Relaxed structures from a DFT study of C on Si's site next to C on Si's site in Si3N4 (P63/m)

They can include metastable forms, forms that only their symmetry keeps from distorting, and reference structures, such as a clean host or a free molecule. Many lattices were held, and may come from another functional. Learned potentials proposed many of the starting structures, and made any amorphous part.

A supercell with the defect (2 C, 96 N and 70 Si atoms, charge -2), relaxed in r2SCAN:
168
Lattice="0 -13.173 0 11.4082 -6.5865 0 -3.8027 6.5865 11.6245" pbc="T T T"
C 2.437 -1.676 0.04
N 1.158 -2.204 0.626
N 3.662 -2.218 0.64
N 8.583 -15.325 0.72
Si 5.271 -14.692 0.718
Si 10.022 -14.348 0.721
N 5.22 -12.972 0.73
N 1.375 -11.297 0.71
N 8.975 -11.202 0.722
Si -0.18 -10.547 0.717
Si 7.387 -10.502 0.731
N -0.005 -8.814 0.719
N 4.819 -8.769 0.717
N 7.617 -8.78 0.729
Si 1.584 -8.127 0.727
Si 9.215 -8.098 0.723
Si 6.222 -7.748 0.726
N 1.384 -6.403 0.732
N 8.999 -6.374 0.719
N 5.163 -4.615 0.732
Si 3.562 -3.952 0.721
N 10.11 -8.522 2.148
N 0.031 -4.347 2.146
Si 0.339 -2.61 2.14
N 10.392 -17.588 2.175
Si 7.767 -15.837 2.164
N 6.153 -15.178 2.156
N 10.009 -13.363 2.151
Si 5.145 -12.024 2.184
Si 2.228 -11.719 2.202
Si 9.844 -11.626 2.168
N 6.578 -11 2.179
N 3.805 -10.945 2.181
Si 4.014 -9.253 2.183
N 2.428 -8.545 2.18
N 6.192 -6.796 2.178
Si 1.376 -5.436 2.182
Si 8.986 -5.422 2.173
Si 6.005 -5.071 2.183
N 2.795 -4.441 2.191
N 7.594 -4.389 2.172
N 2.505 -13.317 2.304
N 8.593 -15.335 3.605
Si 5.386 -14.693 3.643
Si 10.006 -14.314 3.608
N 5.261 -12.966 3.646
N 9 -11.184 3.618
N 1.382 -11.144 3.648
Si -0.203 -10.491 3.629
Si 7.405 -10.5 3.622
N -0.021 -8.771 3.61
N 7.634 -8.777 3.613
N 4.829 -8.747 3.64
Si 1.577 -8.111 3.633
Si 9.239 -8.104 3.61
Si 6.241 -7.742 3.634
N 1.405 -6.381 3.634
N 9.012 -6.38 3.621
N 5.177 -4.627 3.638
Si 3.595 -3.904 3.643
N 1.063 -2.177 3.642
Si 2.457 -1.107 3.609
N 3.816 -2.207 3.669
N -1.423 -6.789 5.036
Si 5.196 -12.015 5.087
Si 2.213 -11.668 5.076
N 3.811 -10.975 5.093
N 6.59 -10.978 5.081
Si 4.007 -9.257 5.087
N 2.426 -8.55 5.084
N 6.199 -6.788 5.087
Si 1.389 -5.433 5.091
Si 8.99 -5.431 5.078
Si -1.587 -5.069 5.09
Si 6.02 -5.062 5.088
N 0.011 -4.39 5.082
N 2.796 -4.415 5.096
N 7.611 -4.389 5.082
Si 0.236 -2.673 5.076
Si 7.831 -2.667 5.092
N -1.351 -1.951 5.076
N 6.244 -1.97 5.095
N 2.413 -0.211 5.132
N -1.021 2.172 5.077
N 8.663 -15.352 6.523
N 5.23 -12.965 6.546
N 1.375 -11.213 6.538
N 8.992 -11.13 6.52
Si -0.206 -10.494 6.528
Si 7.406 -10.484 6.534
N 0.003 -8.793 6.505
N 7.592 -8.763 6.532
Si 1.573 -8.108 6.538
Si 9.196 -8.108 6.527
Si 6.21 -7.728 6.546
N 1.446 -6.382 6.534
N 9.004 -6.38 6.53
N 5.194 -4.61 6.548
N 1.033 -2.176 6.545
N 4.787 -8.733 6.558
Si -1.355 -7.691 6.556
Si 3.597 -3.915 6.554
N 3.833 -2.198 6.582
Si 5.433 -1.519 6.561
Si 2.438 -1.158 6.555
N -1.313 -6.731 7.863
Si 5.188 -12.007 7.991
N 3.795 -10.974 7.997
N 6.591 -10.992 7.988
Si 3.962 -9.248 8.004
N 2.349 -8.59 8.02
N 6.21 -6.775 7.999
Si 1.338 -5.44 7.994
Si -1.578 -5.131 7.968
Si 6.043 -5.037 8.002
N -0.001 -4.362 8.001
N 2.775 -4.421 7.997
N 7.636 -4.348 8.019
Si 0.214 -2.672 7.992
Si 7.943 -2.609 8.028
N -1.372 -1.956 7.985
N 6.306 -1.941 8.023
N 2.392 -0.211 8.016
Si -2.426 1.152 7.987
Si 2.203 1.513 7.989
N -1.009 2.144 7.981
Si 7.425 -10.544 9.448
N 7.601 -8.811 9.436
N 4.781 -8.735 9.446
Si 6.219 -7.76 9.436
N 1.413 -6.386 9.448
N 5.172 -4.617 9.445
Si 3.583 -3.916 9.443
Si -2.218 -1.539 9.438
Si 5.412 -1.512 9.447
N -2.42 0.184 9.434
N 5.201 0.213 9.447
N 1.362 1.972 9.443
N -0.141 -8.805 9.529
Si 1.466 -8.106 9.458
N -2.428 -4.708 9.46
N 1.016 -2.186 9.462
N 3.814 -2.195 9.454
Si 2.418 -1.163 9.46
Si -0.24 2.634 9.45
N -2.645 4.382 9.542
C -1.366 -8.262 10.129
Si 5.169 -12.003 10.895
N 3.785 -10.958 10.897
N 6.58 -11.006 10.894
Si 3.953 -9.227 10.896
N 2.347 -8.569 10.899
N -1.344 -7.026 10.896
N 6.19 -6.815 10.891
Si 1.378 -5.452 10.901
Si -1.595 -5.256 10.897
Si 5.99 -5.093 10.896
N -0.028 -4.454 10.902
N 2.776 -4.409 10.9
N 7.576 -4.43 10.895
Si 0.189 -2.73 10.9
Si 7.811 -2.721 10.896
N -1.381 -1.984 10.895
N 6.248 -1.969 10.897
N 2.392 -0.199 10.906
Si -2.453 1.116 10.896
Si 2.2 1.527 10.899
N -1.03 2.091 10.897
